Relaxed crystal structures

TiWC2 (P4/mmm), relaxed in r2SCAN:
{"group": "P4/mmm", "cell": {"a": 3.07, "c": 4.313}, "sites": [["Ti", "1a", 0, 0, 0], ["W", "1d", 0.5, 0.5, 0.5], ["C", "1b", 0, 0, 0.5], ["C", "1c", 0.5, 0.5, 0]]}
